Relaxed crystal structures

CrRu3 (P63/mmc), no spin, relaxed in r2SCAN:
{"group": "P6_3/mmc", "cell": {"a": 5.35, "c": 4.203}, "sites": [["Cr", "2c", "1/3", "2/3", 0.25], ["Ru", "6h", 0.83, 0.66, 0.25]]}

VRu3 (Pm-3m), relaxed in r2SCAN:
{"group": "Pm-3m", "cell": {"a": 3.775}, "sites": [["V", "1a", 0, 0, 0], ["Ru", "3c", 0, 0.5, 0.5]]}

Ru3H (P6322), relaxed in r2SCAN:
{"group": "P6_322", "cell": {"a": 4.769, "c": 4.331}, "sites": [["H", "2c", "1/3", "2/3", 0.25], ["Ru", "6g", 0.328, 0, 0]]}

TcRu3 (P63/mmc), relaxed in r2SCAN:
{"group": "P6_3/mmc", "cell": {"a": 5.428, "c": 4.277}, "sites": [["Tc", "2c", "1/3", "2/3", 0.25], ["Ru", "6h", 0.8325, 0.665, 0.25]]}

TcRu3 (P-6m2), relaxed in r2SCAN:
{"group": "P-6m2", "cell": {"a": 2.713, "c": 8.568}, "sites": [["Tc", "1a", 0, 0, 0], ["Ru", "2h", "1/3", "2/3", 0.2502], ["Ru", "1b", 0, 0, 0.5]]}

Ru3B (P6322), relaxed in r2SCAN:
{"group": "P6_322", "cell": {"a": 4.886, "c": 4.762}, "sites": [["B", "2c", "1/3", "2/3", 0.25], ["Ru", "6g", 0.316, 0, 0]]}

TcRu3 (Pmma), relaxed in r2SCAN:
{"group": "Pmma", "cell": {"a": 4.279, "b": 2.712, "c": 9.413}, "sites": [["Tc", "2e", 0.25, 0, 0.0825], ["Ru", "2e", 0.25, 0, 0.5837], ["Ru", "2f", 0.25, 0.5, 0.3352], ["Ru", "2f", 0.25, 0.5, 0.8325]]}

Ru3H (P-3m1), relaxed in r2SCAN:
{"group": "P-3m1", "cell": {"a": 2.716, "c": 6.685}, "sites": [["Ru", "1a", 0, 0, 0], ["Ru", "2d", "1/3", "2/3", 0.3226], ["H", "1b", 0, 0, 0.5]]}

Ru3H (P63/mmc), relaxed in r2SCAN:
{"group": "P6_3/mmc", "cell": {"a": 2.747, "c": 13.047}, "sites": [["Ru", "2d", "1/3", "2/3", 0.75], ["Ru", "4f", "1/3", "2/3", 0.0893], ["H", "2a", 0, 0, 0]]}

Ru3Rh (Pm-3m), relaxed in r2SCAN:
{"group": "Pm-3m", "cell": {"a": 3.786}, "sites": [["Rh", "1a", 0, 0, 0], ["Ru", "3c", 0, 0.5, 0.5]]}

Ru3Rh (P63/mmc), relaxed in PBEsol:
{"group": "P6_3/mmc", "cell": {"a": 2.676, "c": 17.284}, "sites": [["Rh", "2a", 0, 0, 0], ["Ru", "4f", "1/3", "2/3", 0.1284], ["Ru", "2d", "1/3", "2/3", 0.75]]}

Ru3Rh (I4/mmm), relaxed in r2SCAN:
{"group": "I4/mmm", "cell": {"a": 3.785, "c": 7.579}, "sites": [["Rh", "2a", 0, 0, 0], ["Ru", "2b", 0, 0, 0.5], ["Ru", "4d", 0, 0.5, 0.25]]}

Ru3Rh (P63/mmc), relaxed in PBEsol:
{"group": "P6_3/mmc", "cell": {"a": 5.345, "c": 12.986}, "sites": [["Rh", "2b", 0, 0, 0.25], ["Rh", "4f", "1/3", "2/3", 0.083], ["Ru", "6h", 0.4998, -0.0004, 0.25], ["Ru", "12k", 0.8324, 0.6648, 0.0858]]}

Ru3Rh (P63/mmc), relaxed in r2SCAN:
{"group": "P6_3/mmc", "cell": {"a": 2.689, "c": 17.358}, "sites": [["Rh", "2a", 0, 0, 0], ["Ru", "4f", "1/3", "2/3", 0.1286], ["Ru", "2d", "1/3", "2/3", 0.75]]}

TcRu3 (Pmmn), relaxed in r2SCAN:
{"group": "Pmmn", "origin": 2, "cell": {"a": 5.429, "b": 4.279, "c": 4.697}, "sites": [["Tc", "2a", 0.25, 0.25, 0.3338], ["Ru", "2b", 0.25, 0.75, 0.666], ["Ru", "4f", -0.0004, 0.25, 0.8316]]}

TcRu3 (Pmm2), relaxed in r2SCAN:
{"group": "Pmm2", "cell": {"a": 2.714, "b": 4.279, "c": 4.7}, "sites": [["Tc", "1a", 0, 0, 0], ["Ru", "1c", 0.5, 0, 0.5087], ["Ru", "1b", 0, 0.5, 0.6699], ["Ru", "1d", 0.5, 0.5, 0.1718]]}
